Relaxed structures: In0.4375Ga0.5625As/AlAs0.75Sb0.25 on In0.25Al0.75As(001)

Each layer is strained to the substrate's lattice, and an alloy is one quasirandom cell.

A superlattice of the two layers (Al24As42Ga14In10Sb6), relaxed in r2SCAN:
96
Lattice="8.1614 0 0 0 8.1614 0 0 0 35.1404" pbc="T T T"
Ga 4.102 4.005 0.747
In 8.13 4.087 0.68
In 0.002 8.154 0.739
Ga 4.074 0.065 0.835
As 2.124 4.138 2.167
As 6.05 0.024 2.299
As 6.029 4.053 2.252
As 2.108 8.098 2.267
Ga 6.073 6.1 3.645
In 2.061 2.072 3.75
Ga 6.086 2.058 3.704
Ga 2.092 6.084 3.651
As 8.158 6.03 4.986
As 4.087 6.112 5.112
As 4.194 2.04 5.248
As 8.037 2.134 5.161
Ga 4.113 4.117 6.564
Ga 8.115 4.133 6.559
Ga 4.121 8.118 6.566
In 8.124 8.112 6.581
As 2.047 4.089 7.892
As 2.156 -0.001 7.99
As 6.099 4.19 8.014
As 6.007 8.054 8.111
In 2.116 2.072 9.557
In 6.063 2.069 9.56
In 2.105 6.096 9.559
Ga 6.06 6.094 9.558
As 8.055 6.111 10.935
As 0.008 2.049 11.059
As 4.193 6.092 11.157
As 4.093 2.063 11.283
Ga 4.122 4.12 12.648
In 8.126 4.123 12.606
Ga 4.132 8.119 12.592
In 8.11 8.119 12.575
As 2.135 8.035 13.989
As 2.13 4.201 14.062
As 6.036 4.087 14.184
As 6.027 8.152 14.159
In 2.088 2.006 15.474
Ga 2.081 6.154 15.534
Ga 6.069 2.034 15.556
Ga 6.086 6.125 15.578
As 8.09 2.012 16.944
As 0.018 6.148 16.927
As 4.066 6.145 17.011
As 4.148 2.017 17.074
Al 0.067 4.069 18.274
Al 8.142 0.013 18.374
Al 4.006 4.095 18.373
Al 4.101 8.148 18.463
As 2.009 0.021 19.782
As 2.002 4.054 19.779
As 6.155 0.011 19.864
Sb 6.153 4.084 19.865
Al 1.946 6.122 21.136
Al 2.024 2.033 21.228
Al 6.248 6.229 21.342
Al 6.133 1.949 21.392
As 0.06 2.025 22.728
As 4.019 2.022 22.708
As 0.089 6.138 22.741
Sb 4.027 6.132 22.721
Al 0.125 0.007 24.149
Al 0.108 4.075 24.129
Al 3.952 0.1 24.229
Al 3.969 3.974 24.208
As 2.014 0.018 25.698
Sb 6.14 0.014 25.679
As 2.016 4.065 25.69
Sb 6.14 4.067 25.678
Al 2.018 2.029 27.106
Al 2.033 6.135 27.09
Al 6.142 2.042 27.313
Al 6.124 6.12 27.292
As 0.068 2.027 28.606
As 4.016 2.025 28.572
As 0.062 6.138 28.61
As 4.015 6.14 28.579
Al 3.951 4.079 29.937
Al 0.04 0.021 30.035
Al 4.044 0.006 30.009
Al 0.124 4.066 29.97
As 6.113 0.042 31.385
Sb 6.104 4.056 31.418
As 2.053 0.021 31.464
As 2.052 4.056 31.481
Al 1.995 6.129 32.822
Al 6.192 6.243 32.838
Al 2.076 2.026 32.923
Al 6.079 1.937 32.972
As 0.008 2.013 34.245
As 0.009 6.148 34.222
As 4.066 2.002 34.44
Sb 4.099 6.15 34.404
